Relaxed structures from a DFT study of an O vacancy near the interface of amorphous ZrO2 on amorphous Al2O3

They can include metastable forms and reference structures, such as a clean host or a free molecule. Learned potentials proposed many of the starting structures, and made any amorphous part.

A periodic cell (Al52O157Zr40), relaxed in r2SCAN:
249
Lattice="11 0 0 0 11 0 0 0 23.5601" pbc="T T T"
O 0.691 4.484 0.14
Zr 10.995 6.519 0.208
Zr 1.099 9.457 0.312
Zr 4.599 2.236 0.431
O 2.296 0.121 0.471
O 3.853 5.313 0.485
O 6.915 7.138 0.489
O 9.567 3.072 0.557
Zr 8.039 1.799 0.783
O 9.811 8.106 1.013
Zr 7.876 8.83 1.01
Zr 4.393 9.983 1.033
O 8.457 10.897 1.308
O 4.29 7.693 1.434
O 1.309 7.627 1.474
O 0.821 1.903 1.605
O 7.414 4.912 1.563
O 6.186 9.724 1.795
Zr 5.381 5.725 1.924
O 4.25 1.008 1.985
O 4.976 3.607 2.039
O 10.168 5.706 2.089
Zr 10.975 3.744 2.189
O 0.53 9.955 2.234
O 6.875 1.585 2.528
O 3.13 9.786 2.631
Zr 1.995 0.584 2.733
Zr 10.611 8.163 2.934
O 1.645 4.281 3.013
O 8.452 8.969 3.078
Zr 2.945 7.843 3.246
O 6.682 6.684 3.342
Zr 8.323 5.325 3.37
O 3.937 6.072 3.393
Zr 7.383 10.764 3.376
Zr 5.144 2.311 3.617
O 9.511 3.569 3.644
O 1.188 7.021 3.96
O 3.248 1.565 4.106
O 8.994 0.683 4.234
O 6.959 3.923 4.209
O 9.426 6.971 4.317
O 0.936 0.737 4.451
O 6.085 9.609 4.482
Zr 2.687 4.863 4.588
O 4.417 3.839 4.748
O 10.975 9.034 4.821
Zr 7.488 7.942 4.869
Zr 8.332 2.49 5.067
O 3.444 8.381 5.097
O 6.448 1.474 5.151
Zr 10.375 10.815 5.542
O 1.712 3.348 5.611
O 7.558 5.989 5.695
O 8.56 9.521 5.723
Zr 0.122 7.147 5.798
Zr 2.319 1.381 5.976
Zr 5.87 4.742 5.998
O 1.71 5.856 6.133
Zr 4.782 9.43 6.152
O 4.16 0.403 6.294
O 10.046 1.946 6.289
O 10.238 5.392 6.44
O 4.229 5.911 6.483
O 6.46 8.273 6.626
O 7.76 3.509 6.723
O 1.311 10.825 6.759
O 4.916 3.241 7.203
Zr 0.731 4.124 7.235
Zr 5.78 1.371 7.446
O 1.047 8.033 7.392
O 7.802 0.758 7.59
Zr 8.486 5.339 7.595
O 9.959 10.433 7.602
Zr 2.913 6.868 7.692
Zr 7.864 9.523 7.65
O 1.637 2.335 7.908
O 8.962 7.516 7.89
O 3.721 8.741 7.95
O 5.845 10.305 7.947
O 6.439 5.312 7.991
Zr 9.534 1.584 8.26
O 10.026 3.725 8.424
Zr 0.774 9.835 8.449
O 1.578 5.431 8.543
O 4.024 0.996 8.899
Zr 5.118 4.207 9.03
O 6.214 2.402 9.227
O 4.122 6.058 9.425
O 0.048 0.75 9.514
Zr 4.34 10.038 9.538
O 8.629 5.571 9.626
O 8.481 9.49 9.63
Zr 2.272 1.768 9.791
O 3.242 3.645 9.791
O 2.221 10.417 9.826
Zr 9.452 7.495 9.956
O 8.956 2.165 10.135
O 5.837 8.495 10.146
O 0.094 8.711 10.053
O 2.316 7.413 10.273
Zr 2.14 5.342 10.506
Zr 9.637 4.051 10.631
O 0.845 3.707 10.654
O 5.82 10.958 10.731
Zr 5.642 1.907 11.112
O 5.643 4.068 11.07
O 10.692 6.075 11.097
Zr 4.532 7.267 11.078
Zr 7.299 9.666 11.242
Zr 10.213 0.832 11.453
O 3.721 1.619 11.463
O 3.718 9.106 11.461
O 8.441 7.866 11.626
Zr 1.6 8.948 11.575
O 1.311 1.424 11.773
O 8.242 0.374 11.976
O 8.295 4.472 12.174
O 3.276 5.925 12.199
O 6.2 6.573 12.237
O 10.205 2.707 12.29
Al 6.569 4.838 12.295
O 10.972 10.1 12.315
Al 0.911 3.167 12.381
Al 2.76 1.223 12.926
O 6.514 2.135 12.931
Al 10.807 6.288 12.87
O 1.171 7.462 13.026
O 0.711 4.789 13.221
Al 7.576 7.366 13.152
O 7.013 9.121 13.222
O 2.144 10.463 13.431
Al 8.155 1.362 13.539
O 2.265 2.918 13.541
O 9.146 6.343 13.706
O 4.282 0.637 13.815
Al 2.778 6.594 13.806
O 9.829 0.733 13.908
O 6.662 4.635 14.061
O 3.581 8.19 14.142
Al 0.34 10.677 14.068
Al 8.448 4.576 14.157
Al 5.66 1.531 14.364
O 8.685 2.842 14.484
Al 3.622 10.018 14.453
O 4.419 5.849 14.642
O 7.053 0.485 14.739
Al 1.562 4.108 14.851
O 6.807 7.336 14.936
Al 6.875 9.717 14.88
O 0.899 1.218 15.031
Al 10.268 2.145 15.084
Al 4.926 7.524 15.175
Al 5.435 4.6 15.312
O 1.983 5.855 15.268
O 10.839 9.671 15.438
O 10.863 3.86 15.513
O 5.202 9.482 15.452
O 5.338 2.771 15.572
O 8.227 9.236 15.921
O 8.471 5.232 15.983
O 3.128 10.845 15.985
Al 8.224 7.356 16.105
Al 2.19 1.368 16.21
O 2.417 3.205 16.161
O 9.989 7.131 16.415
O 9.757 1.272 16.545
Al 10.264 5.229 16.613
Al 9.367 10.473 16.592
Al 0.083 8.489 16.727
O 4.246 7.301 16.823
O 5.883 4.954 17.03
Al 2.335 6.3 17.012
Al 5.646 2.322 17.312
Al 4.315 10.327 17.256
O 1.658 7.979 17.388
Al 7.626 4.769 17.521
O 0.724 5.584 17.549
O 5.489 0.623 17.6
O 7.357 2.897 17.64
O 7.347 7.136 17.664
Al 8.688 1.759 17.81
O 8.114 0.106 17.894
O 2.357 1.545 17.923
O 10.394 9.741 17.863
Al 2.55 3.352 17.982
Al 5.566 7.549 17.966
O 3.129 5.162 18.148
O 9.58 4.434 18.158
O 5.472 9.268 18.18
O 4.442 3.136 18.264
O 2.982 10.186 18.505
Al 4.846 4.87 18.599
Al 6.762 10.366 18.754
Al 2.133 8.75 18.918
O 1.085 3.525 19.126
Al 0.162 5.092 19.19
O 7.576 5.19 19.293
O 5.251 6.501 19.303
O 9.406 2.084 19.425
Al 7.998 7.068 19.435
Al 2.639 0.729 19.534
Al 10.7 10.415 19.48
O 7.608 8.947 19.587
O 9.718 6.912 19.69
O 0.812 0.742 19.833
Al 8.728 3.912 19.783
O 0.684 9.031 19.915
Al 0.244 2.41 20.237
O 3 7.919 20.187
O 6.621 0.415 20.281
O 1.061 6.221 20.27
O 5.152 4.315 20.387
Al 10.99 7.586 20.649
O 9.411 10.774 20.606
Al 8.205 1.227 20.682
Al 3.657 3.04 20.651
O 7.64 2.944 20.814
O 10.212 4.131 20.756
O 3.57 10.729 20.907
Al 5.728 6.022 21.033
Al 2.665 6.272 21.033
O 7.185 7.06 21.091
Al 7.146 8.793 21.278
O 2.836 4.483 21.401
Al 3.855 8.952 21.361
Al 5.187 0.3 21.468
O 5.547 9.393 21.623
O 4.886 2.187 21.679
Al 6.233 3.411 21.71
O 4.339 6.859 21.863
O 0.326 2.374 22.073
O 6.465 5.023 22.381
O 0.065 8.073 22.361
Al 9.412 10.63 22.377
O 8.419 1.076 22.451
Al 10.308 3.83 22.617
O 8.244 9.312 22.568
O 1.995 6.384 22.783
O 9.37 5.466 22.922
O 3.124 8.848 23.055
O 10.985 10.927 23.06
Al 2.455 4.52 23.16
O 5.156 0.33 23.27
Al 1.208 1.494 23.419
O 2.703 2.733 23.425
O 6.522 2.736 23.43
Al 7.686 5.642 23.481
Al 3.538 7.04 23.492

A periodic cell (Al52O157Zr40, charge +1, net moment 1 μB), relaxed in r2SCAN:
249
Lattice="11 0 0 0 11 0 0 0 23.5601" pbc="T T T"
O 0.699 4.47 0.146
Al 3.281 7.089 0.054
Zr 0.02 6.528 0.177
Zr 4.582 2.248 0.413
Zr 1.09 9.43 0.376
O 3.732 5.349 0.503
O 7.082 7.206 0.514
O 2.287 0.111 0.557
O 9.571 3.085 0.561
Zr 8.066 1.794 0.821
O 10.066 8.257 1.044
Zr 8.005 8.892 1.049
Zr 4.458 9.97 1.032
O 1.653 7.511 1.249
O 8.582 10.93 1.329
O 4.362 7.734 1.39
O 0.838 1.915 1.641
O 7.411 4.928 1.583
O 6.288 9.798 1.754
Zr 5.331 5.766 1.882
O 4.295 1.055 1.972
O 4.981 3.637 1.992
O 10.203 5.826 2.099
Zr 10.998 3.768 2.189
O 0.752 9.77 2.389
O 6.911 1.577 2.557
O 3.321 9.842 2.698
Zr 2.066 0.573 2.751
O 1.617 4.298 3.076
Zr 10.617 8.034 3.06
O 8.477 8.938 3.104
Zr 2.951 7.904 3.244
Zr 8.268 5.311 3.398
O 3.92 6.117 3.362
O 6.635 6.675 3.363
Zr 7.394 10.76 3.466
Zr 5.162 2.357 3.588
O 9.487 3.582 3.597
O 1.231 7.037 3.901
O 3.285 1.568 4.11
O 9.059 0.716 4.181
O 6.931 3.892 4.215
O 9.368 6.937 4.385
O 0.967 0.73 4.457
O 6.034 9.543 4.455
Zr 2.652 4.982 4.622
O 4.394 3.889 4.696
Zr 7.442 7.926 4.873
Zr 8.348 2.48 5.035
O 10.888 8.944 4.964
O 6.487 1.399 5.116
O 3.419 8.37 5.148
Zr 10.398 10.82 5.519
O 1.796 3.386 5.647
O 8.453 9.657 5.639
O 7.508 5.956 5.698
Zr 2.334 1.397 5.971
Zr 5.81 4.74 5.987
Zr 10.882 7.139 6.075
O 1.583 5.914 6.171
Zr 4.758 9.434 6.15
O 4.153 0.408 6.287
O 10.03 1.943 6.283
O 10.178 5.163 6.299
O 4.142 5.897 6.441
O 7.697 3.439 6.721
O 6.491 8.294 6.66
O 1.301 10.847 6.769
O 4.859 3.248 7.197
Zr 0.729 4.117 7.223
Zr 5.755 1.409 7.442
Zr 8.48 5.234 7.546
O 1.087 8.08 7.46
O 7.785 0.796 7.643
O 9.358 7.323 7.648
Zr 7.814 9.678 7.58
O 9.93 10.445 7.58
Zr 2.868 6.898 7.684
O 1.578 2.316 7.919
O 5.825 10.346 7.929
O 6.417 5.298 7.976
O 3.752 8.74 7.973
Zr 9.55 1.605 8.264
O 10.002 3.726 8.435
Zr 0.758 9.871 8.456
O 1.536 5.448 8.555
O 4 1.004 8.88
Zr 5.099 4.216 9.04
O 6.187 2.418 9.228
O 4.098 6.063 9.429
O 0.012 0.737 9.529
O 8.41 9.292 9.502
Zr 4.33 10.05 9.544
O 8.605 5.583 9.58
Zr 2.269 1.779 9.783
O 3.218 3.65 9.79
O 2.209 10.429 9.832
Zr 9.485 7.45 9.911
O 8.941 2.172 10.144
O 0.072 8.724 10.059
O 5.811 8.501 10.168
O 2.299 7.417 10.296
Zr 2.123 5.345 10.503
O 0.82 3.715 10.649
Zr 9.613 4.056 10.632
O 5.86 10.962 10.686
Zr 5.662 1.899 11.126
O 5.62 4.059 11.082
O 10.674 6.075 11.098
Zr 4.506 7.272 11.082
Zr 7.31 9.624 11.199
Zr 10.21 0.848 11.47
O 3.74 1.605 11.454
O 3.703 9.123 11.467
O 8.48 7.85 11.604
Zr 1.588 8.962 11.571
O 1.318 1.44 11.766
O 8.245 0.344 11.959
O 8.27 4.474 12.174
O 3.275 5.924 12.209
O 6.196 6.574 12.235
O 10.197 2.722 12.299
Al 6.542 4.84 12.305
O 10.972 10.114 12.32
Al 0.906 3.174 12.373
Al 2.771 1.227 12.915
Al 10.8 6.294 12.872
O 6.511 2.124 12.959
O 1.163 7.469 13.032
Al 7.589 7.359 13.127
O 0.714 4.795 13.211
O 7.014 9.112 13.188
O 2.144 10.477 13.431
Al 8.145 1.343 13.54
O 2.256 2.912 13.546
O 9.14 6.333 13.711
O 4.289 0.646 13.817
Al 2.765 6.608 13.798
O 9.832 0.738 13.905
O 6.644 4.62 14.073
Al 0.346 10.681 14.073
Al 8.433 4.561 14.15
O 3.588 8.193 14.153
Al 5.663 1.528 14.409
Al 3.622 10.026 14.44
O 8.67 2.83 14.49
O 7.057 0.465 14.747
O 4.417 5.848 14.675
Al 1.556 4.104 14.832
O 6.807 7.35 14.929
Al 6.884 9.691 14.862
O 0.893 1.212 15.068
Al 10.259 2.139 15.086
Al 4.931 7.522 15.184
Al 5.421 4.588 15.325
O 1.981 5.845 15.251
O 10.835 9.663 15.43
O 10.86 3.85 15.493
O 5.206 9.498 15.466
O 5.299 2.769 15.633
O 8.239 9.221 15.908
O 8.457 5.213 15.991
O 3.135 10.855 15.97
Al 8.224 7.345 16.103
Al 2.208 1.362 16.218
O 2.416 3.204 16.168
O 9.992 7.1 16.423
O 9.743 1.272 16.551
Al 10.265 5.204 16.604
Al 9.363 10.469 16.582
Al 0.07 8.477 16.711
O 4.282 7.319 16.845
Al 2.329 6.279 16.981
O 5.864 4.875 17.076
Al 4.36 10.323 17.203
Al 5.599 2.376 17.399
O 1.636 7.928 17.356
Al 7.636 4.737 17.526
O 0.758 5.491 17.522
O 5.42 0.683 17.617
O 7.339 2.883 17.696
O 7.343 7.143 17.664
Al 8.675 1.744 17.823
O 8.108 0.09 17.887
O 2.452 1.565 17.949
O 10.394 9.735 17.854
Al 2.505 3.399 17.959
Al 5.589 7.602 17.988
O 3.175 5.162 18.105
O 9.609 4.392 18.15
O 5.511 9.316 18.186
O 2.963 10.109 18.409
O 4.406 3.141 18.551
Al 4.886 4.964 18.636
Al 6.816 10.342 18.806
Al 2.134 8.678 18.88
O 1.147 3.492 19.175
Al 0.182 5.066 19.183
O 7.61 5.196 19.271
O 5.276 6.572 19.344
Al 2.624 0.554 19.439
O 9.42 2.08 19.432
Al 8.007 7.05 19.447
Al 10.709 10.394 19.475
O 7.639 8.927 19.624
O 9.733 6.88 19.675
O 0.848 0.728 19.813
Al 8.757 3.927 19.785
O 0.706 9.015 19.887
Al 0.229 2.388 20.247
O 1.116 6.239 20.159
O 3.04 7.919 20.152
O 6.665 0.431 20.281
O 5.277 4.422 20.426
Al 3.893 3.177 20.493
Al 0.014 7.562 20.619
O 9.449 10.796 20.613
Al 8.232 1.249 20.714
O 10.256 4.137 20.741
O 3.604 10.75 20.807
O 7.699 2.986 20.864
Al 2.696 6.279 20.988
Al 5.715 6.093 21.142
O 7.217 7.046 21.13
O 2.908 4.457 21.296
Al 7.184 8.783 21.326
Al 5.206 0.307 21.432
Al 3.883 8.901 21.38
O 4.935 2.206 21.554
O 5.569 9.405 21.606
Al 6.298 3.446 21.771
O 4.295 6.912 21.918
O 0.326 2.356 22.072
O 0.05 8.047 22.322
Al 9.455 10.651 22.387
O 8.444 1.081 22.47
O 6.43 5.058 22.498
Al 10.318 3.822 22.625
O 1.928 6.304 22.634
O 8.302 9.328 22.578
O 9.391 5.459 22.917
O 3.077 8.895 23.027
Al 2.447 4.499 23.079
O 0.02 10.932 23.087
O 5.085 0.349 23.217
O 2.695 2.714 23.366
O 6.52 2.692 23.424
Al 1.202 1.479 23.455
Al 7.728 5.665 23.524

A periodic cell (Al52O157Zr40), relaxed in r2SCAN:
249
Lattice="11 0 0 0 11 0 0 0 23.5601" pbc="T T T"
Al 3.261 7.124 0.086
O 0.685 4.507 0.152
Zr 10.994 6.557 0.154
Zr 4.613 2.225 0.428
Zr 1.095 9.458 0.383
O 9.6 3.075 0.495
O 7.066 7.242 0.486
O 2.301 0.139 0.58
O 3.704 5.402 0.562
Zr 8.101 1.785 0.794
O 10.08 8.284 1.047
Zr 8.021 8.901 1.062
Zr 4.469 9.964 1.056
O 1.645 7.547 1.276
O 4.36 7.76 1.417
O 8.567 10.93 1.4
O 7.415 4.971 1.574
O 0.832 1.929 1.679
O 6.296 9.789 1.775
Zr 5.335 5.773 1.877
O 4.332 1.048 2.002
O 4.989 3.651 1.993
O 10.197 5.859 2.113
Zr 10.989 3.798 2.158
O 0.748 9.802 2.393
O 6.944 1.609 2.568
O 3.319 9.854 2.725
Zr 2.078 0.585 2.774
O 1.604 4.315 3.069
Zr 10.635 8.04 3.056
O 8.495 8.937 3.115
Zr 2.961 7.912 3.256
Zr 8.275 5.337 3.383
O 3.933 6.129 3.378
O 6.644 6.7 3.361
Zr 7.411 10.781 3.444
Zr 5.178 2.377 3.591
O 9.48 3.592 3.567
O 1.243 7.039 3.917
O 3.292 1.592 4.121
O 9.067 0.721 4.2
O 6.934 3.917 4.209
O 9.382 6.95 4.394
O 0.978 0.738 4.474
O 6.052 9.567 4.466
Zr 2.646 4.99 4.61
O 4.396 3.906 4.695
Zr 7.455 7.943 4.874
Zr 8.354 2.498 5.022
O 10.91 8.956 4.961
O 6.488 1.429 5.128
O 3.429 8.377 5.163
Zr 10.407 10.824 5.527
O 1.799 3.397 5.646
O 7.511 5.976 5.7
O 8.479 9.649 5.655
Zr 2.341 1.411 5.983
Zr 5.815 4.755 5.981
Zr 10.892 7.149 6.07
O 1.591 5.921 6.173
Zr 4.77 9.448 6.152
O 4.157 0.42 6.291
O 10.037 1.962 6.279
O 10.184 5.171 6.292
O 4.151 5.909 6.455
O 7.704 3.457 6.71
O 6.497 8.309 6.665
O 1.308 10.859 6.781
O 4.859 3.259 7.189
Zr 0.733 4.13 7.221
Zr 5.763 1.424 7.436
Zr 8.486 5.25 7.54
O 1.094 8.092 7.457
O 7.792 0.809 7.635
O 9.37 7.327 7.649
Zr 7.817 9.692 7.584
O 9.935 10.459 7.586
Zr 2.874 6.91 7.685
O 1.577 2.33 7.918
O 5.828 10.364 7.931
O 6.422 5.307 7.972
O 3.756 8.754 7.975
Zr 9.559 1.618 8.257
O 10.005 3.741 8.431
Zr 0.76 9.877 8.464
O 1.536 5.462 8.555
O 4 1.022 8.889
Zr 5.096 4.231 9.029
O 6.188 2.434 9.219
O 4.097 6.076 9.429
O 0.017 0.751 9.527
O 8.405 9.296 9.501
Zr 4.324 10.063 9.546
O 8.599 5.595 9.574
Zr 2.257 1.789 9.79
O 3.218 3.659 9.783
O 2.207 10.442 9.833
Zr 9.481 7.456 9.916
O 8.936 2.178 10.129
O 0.07 8.726 10.057
O 5.799 8.513 10.162
O 2.298 7.426 10.301
Zr 2.123 5.351 10.504
O 0.826 3.719 10.645
Zr 9.609 4.062 10.624
O 5.848 10.972 10.689
Zr 5.638 1.912 11.113
O 5.61 4.072 11.069
O 10.67 6.077 11.095
Zr 4.495 7.287 11.088
Zr 7.298 9.628 11.199
Zr 10.195 0.855 11.469
O 3.719 1.615 11.461
O 3.696 9.138 11.468
O 8.473 7.859 11.606
Zr 1.576 8.965 11.586
O 1.299 1.444 11.764
O 8.227 0.352 11.943
O 8.262 4.48 12.147
O 3.266 5.923 12.208
O 6.19 6.586 12.215
O 10.182 2.737 12.274
Al 6.54 4.853 12.283
O 10.95 10.11 12.306
Al 0.891 3.18 12.373
Al 2.748 1.229 12.919
O 6.483 2.124 12.941
Al 10.794 6.293 12.873
O 1.154 7.468 13.031
Al 7.575 7.364 13.133
O 0.7 4.794 13.211
O 6.989 9.115 13.179
O 2.117 10.475 13.402
Al 8.122 1.355 13.523
O 2.228 2.904 13.55
O 9.131 6.332 13.695
O 4.251 0.646 13.834
Al 2.77 6.595 13.815
O 9.825 0.754 13.863
O 6.641 4.653 14.046
Al 8.425 4.573 14.145
O 3.569 8.197 14.141
Al 0.323 10.68 14.067
Al 5.63 1.537 14.405
Al 3.583 10.017 14.428
O 8.655 2.84 14.46
O 7.039 0.476 14.722
O 4.398 5.884 14.664
Al 1.536 4.082 14.847
O 6.794 7.335 14.918
Al 6.874 9.705 14.852
O 0.858 1.196 15.085
Al 10.227 2.131 15.096
Al 4.925 7.549 15.19
Al 5.42 4.639 15.305
O 1.964 5.825 15.258
O 5.197 9.501 15.442
O 10.818 9.64 15.402
O 5.229 2.844 15.532
O 10.837 3.839 15.493
O 8.24 9.186 15.85
O 8.44 5.223 15.973
O 3.045 10.763 15.958
Al 8.213 7.317 16.103
Al 2.188 1.315 16.232
O 2.391 3.172 16.171
O 9.989 7.095 16.414
O 9.631 1.23 16.502
Al 10.243 5.191 16.621
Al 9.337 10.43 16.558
Al 0.068 8.473 16.703
O 4.319 7.385 16.854
Al 2.255 6.244 17.002
O 5.855 4.915 17.055
Al 4.37 10.274 17.149
Al 5.503 2.404 17.286
O 1.633 7.918 17.347
O 5.281 0.734 17.365
O 7.241 2.853 17.508
Al 7.633 4.664 17.503
O 0.716 5.486 17.554
Al 8.494 1.656 17.745
O 7.36 7.152 17.687
O 10.402 9.755 17.83
O 8.023 10.971 17.817
O 2.447 1.533 17.95
Al 2.538 3.382 17.956
Al 5.613 7.609 18.008
O 9.568 4.373 18.117
O 3.184 5.176 18.081
O 5.567 9.341 18.2
O 3.021 10.066 18.405
O 4.398 3.144 18.502
Al 4.888 4.942 18.641
Al 2.152 8.66 18.876
Al 6.923 10.201 18.914
O 1.178 3.535 19.164
Al 0.126 5.031 19.235
O 9.105 2.052 19.316
O 7.579 5.097 19.255
Al 2.746 0.517 19.438
O 5.299 6.559 19.362
Al 10.754 10.424 19.448
Al 7.998 6.934 19.467
O 9.729 6.843 19.659
O 7.677 8.817 19.724
Al 8.78 3.822 19.779
O 0.697 8.991 19.842
O 0.964 0.643 19.854
O 1.109 6.231 20.171
O 3.043 7.907 20.168
O 6.684 0.398 20.277
O 5.228 4.382 20.446
Al 1.186 2.323 20.45
Al 3.801 3.091 20.576
Al 0 7.557 20.59
O 9.472 10.797 20.568
Al 8.242 1.271 20.703
O 10.206 4.248 20.749
O 3.708 10.676 20.797
O 7.753 3.018 21.02
Al 2.668 6.286 21.015
Al 5.67 6.046 21.161
O 7.232 6.922 21.184
O 2.899 4.481 21.376
Al 7.218 8.658 21.421
Al 3.928 8.866 21.394
Al 5.267 0.264 21.458
O 4.96 2.174 21.595
O 5.627 9.344 21.675
Al 6.282 3.437 21.796
O 4.286 6.922 21.942
O 0.471 2.418 22.099
O 0.035 8.075 22.298
Al 9.5 10.619 22.32
O 8.437 1.005 22.473
Al 10.323 3.845 22.541
O 6.324 5.039 22.573
O 8.367 9.289 22.595
O 1.914 6.348 22.666
O 9.374 5.496 22.946
O 3.085 8.916 23.044
Al 2.447 4.533 23.143
O 0.025 10.963 23.094
O 5.114 0.321 23.241
Al 1.23 1.516 23.511
O 6.539 2.681 23.464
O 2.729 2.759 23.465
Al 7.693 5.691 23.488

A periodic cell (Al52O157Zr40, charge +1, net moment 1 μB), relaxed in r2SCAN:
249
Lattice="11 0 0 0 11 0 0 0 23.5601" pbc="T T T"
O 0.733 4.521 0.331
Zr 0.018 6.613 0.275
Al 3.167 7.167 0.323
Zr 4.63 2.212 0.377
Zr 0.974 9.414 0.36
O 7.168 7.217 0.466
O 2.333 0.08 0.651
O 3.697 5.453 0.663
Zr 8.095 1.753 0.818
O 9.595 3.06 0.785
O 8.848 10.89 0.909
Zr 7.957 8.955 1.016
O 10.042 8.283 1.101
Zr 4.401 10.02 1.098
O 1.716 7.555 1.48
O 4.4 7.809 1.503
O 7.38 4.946 1.559
O 0.89 1.953 1.709
O 6.329 9.935 1.755
Zr 5.346 5.787 1.947
O 4.364 1.04 1.975
O 4.992 3.633 1.969
O 10.098 5.759 2.137
Zr 0.056 3.789 2.344
O 0.661 9.873 2.423
O 6.983 1.507 2.551
Zr 2.061 0.568 2.798
O 3.324 9.864 2.857
O 1.684 4.409 3.13
Zr 10.567 8.214 3.11
O 8.448 9.048 3.101
Zr 8.323 5.342 3.342
O 6.667 6.697 3.359
Zr 2.929 7.932 3.362
Zr 5.193 2.349 3.543
O 3.947 6.162 3.452
O 9.543 3.652 3.738
Zr 7.304 10.739 3.668
O 1.12 7.176 4.035
O 3.313 1.579 4.119
O 9.056 0.761 4.156
O 6.942 3.879 4.172
O 9.338 7.004 4.397
O 0.967 0.795 4.502
O 5.927 9.446 4.473
O 4.447 3.849 4.703
Zr 2.753 4.956 4.71
Zr 7.426 7.9 4.899
Zr 8.346 2.511 5.026
O 10.79 9.04 5.034
O 6.487 1.349 5.095
O 3.349 8.271 5.337
Zr 10.376 10.917 5.527
O 8.307 9.78 5.595
O 1.803 3.38 5.665
O 7.498 5.952 5.702
Zr 2.366 1.406 6
Zr 5.859 4.686 5.99
Zr 10.94 7.15 6.001
O 1.603 5.897 6.168
Zr 4.738 9.399 6.217
O 4.162 0.375 6.292
O 10.006 1.983 6.303
O 10.182 5.224 6.333
O 4.147 5.814 6.467
O 7.667 3.457 6.707
O 6.491 8.266 6.691
O 1.314 10.87 6.789
O 4.84 3.213 7.193
Zr 0.715 4.126 7.227
O 1.066 8.073 7.449
Zr 5.738 1.386 7.466
Zr 8.475 5.285 7.556
Zr 7.81 9.66 7.588
O 9.909 10.461 7.558
O 7.763 0.797 7.668
Zr 2.87 6.902 7.655
O 9.261 7.392 7.653
O 1.562 2.329 7.925
O 5.82 10.32 7.949
O 6.415 5.285 7.984
O 3.742 8.729 8.031
Zr 9.518 1.616 8.28
O 9.977 3.74 8.434
Zr 0.735 9.872 8.44
O 1.531 5.458 8.545
O 3.984 1.002 8.864
Zr 5.066 4.218 9.019
O 6.173 2.425 9.223
O 4.081 6.065 9.419
O 10.986 0.738 9.522
O 8.425 9.346 9.515
O 8.601 5.601 9.583
Zr 4.31 10.057 9.573
Zr 2.244 1.777 9.777
O 3.198 3.645 9.791
O 2.184 10.433 9.83
Zr 9.471 7.477 9.89
O 0.068 8.721 10.044
O 8.925 2.186 10.154
O 5.799 8.505 10.167
O 2.286 7.42 10.307
Zr 2.102 5.35 10.497
O 0.803 3.711 10.636
Zr 9.61 4.071 10.622
O 5.85 10.975 10.677
Zr 5.638 1.909 11.11
O 5.595 4.061 11.062
O 10.674 6.077 11.083
Zr 4.486 7.272 11.072
Zr 7.294 9.631 11.188
O 3.719 1.578 11.429
Zr 10.191 0.85 11.467
O 3.695 9.132 11.463
O 8.455 7.851 11.575
Zr 1.577 8.963 11.558
O 1.296 1.437 11.757
O 8.233 0.344 11.946
O 8.255 4.487 12.157
O 3.252 5.915 12.194
O 6.174 6.572 12.208
O 10.191 2.729 12.303
Al 6.521 4.844 12.273
O 10.949 10.099 12.297
Al 0.9 3.178 12.362
Al 2.748 1.21 12.886
O 6.505 2.106 12.932
Al 10.791 6.304 12.855
O 1.147 7.471 13.034
Al 7.567 7.36 13.092
O 0.725 4.808 13.201
O 6.984 9.104 13.16
O 2.133 10.444 13.384
Al 8.131 1.323 13.527
O 2.272 2.918 13.507
O 9.129 6.365 13.682
O 4.26 0.628 13.794
Al 2.725 6.588 13.789
O 9.816 0.706 13.877
O 6.619 4.604 14.031
Al 0.337 10.647 14.039
Al 8.407 4.551 14.102
O 3.571 8.164 14.112
Al 5.648 1.496 14.362
Al 3.613 9.988 14.39
O 8.668 2.821 14.463
O 4.37 5.811 14.636
O 7.039 0.437 14.721
Al 1.591 4.093 14.809
Al 6.881 9.653 14.841
O 6.782 7.324 14.886
O 0.903 1.21 14.963
Al 10.258 2.115 15.038
Al 4.912 7.484 15.136
Al 5.401 4.568 15.283
O 1.94 5.843 15.285
O 5.193 9.461 15.423
O 10.884 9.642 15.433
O 10.903 3.803 15.471
O 5.286 2.745 15.561
O 8.292 9.146 15.798
O 8.472 5.243 15.878
O 3.105 10.799 15.923
Al 8.272 7.269 16.002
Al 2.232 1.358 16.079
O 2.503 3.204 16.111
O 10.06 7.054 16.419
O 9.748 1.216 16.482
Al 10.308 5.161 16.538
Al 9.37 10.412 16.526
Al 0.094 8.466 16.733
O 4.248 7.292 16.798
O 5.886 4.936 16.995
Al 2.344 6.23 17.018
Al 4.328 10.258 17.157
Al 5.639 2.297 17.289
Al 7.658 4.761 17.445
O 5.413 0.613 17.539
O 7.328 2.881 17.501
O 1.604 7.846 17.459
O 0.768 5.35 17.624
O 7.388 7.102 17.592
O 8.028 0.009 17.713
Al 8.576 1.663 17.672
O 2.382 1.534 17.795
Al 2.764 3.308 17.921
Al 5.607 7.558 17.895
O 10.374 9.728 17.858
O 9.502 4.458 18.003
O 3.218 5.107 18.099
O 5.484 9.262 18.127
O 4.53 3.088 18.404
O 2.926 10.069 18.395
Al 4.949 4.918 18.584
Al 6.757 10.349 18.724
Al 2.11 8.665 18.954
O 7.611 5.15 19.247
Al 10.896 5.429 19.179
Al 2.485 0.577 19.259
O 9.196 2.002 19.261
O 5.325 6.563 19.275
Al 7.968 7.033 19.388
O 7.646 8.936 19.525
Al 10.628 10.456 19.495
Al 8.791 3.783 19.63
O 9.749 6.85 19.623
O 2.222 2.995 19.745
O 0.753 0.832 19.757
O 0.665 9.078 19.907
O 6.642 0.467 20.22
O 1.058 6.296 20.249
O 10.516 4.007 20.281
O 2.993 7.92 20.251
Al 0.597 2.522 20.417
O 5.176 4.441 20.371
O 3.53 0.405 20.607
Al 3.748 3.341 20.649
Al 8.237 1.258 20.657
Al 10.959 7.656 20.676
O 9.414 10.793 20.685
O 7.721 3.034 20.832
Al 5.749 6.068 21.063
Al 2.619 6.304 21.132
O 7.208 7.098 21.071
Al 7.15 8.859 21.217
Al 5.115 0.384 21.319
O 5.466 9.469 21.355
Al 4.009 8.561 21.532
O 4.872 2.343 21.616
O 2.907 4.583 21.574
Al 6.327 3.44 21.755
O 4.36 6.849 21.917
O 0.388 2.509 22.193
O 10.87 8.124 22.331
O 8.518 1.272 22.41
O 6.458 5.061 22.427
O 8.151 9.417 22.531
Al 9.4 10.748 22.557
O 1.9 6.444 22.78
Al 10.355 3.797 22.928
O 9.416 5.342 22.86
O 0.119 0.044 23.01
O 5.018 0.302 23.133
O 3.13 8.875 23.067
Al 2.455 4.543 23.299
O 6.559 2.684 23.417
Al 1.258 1.463 23.54
O 2.726 2.737 23.459
Al 7.744 5.645 23.485
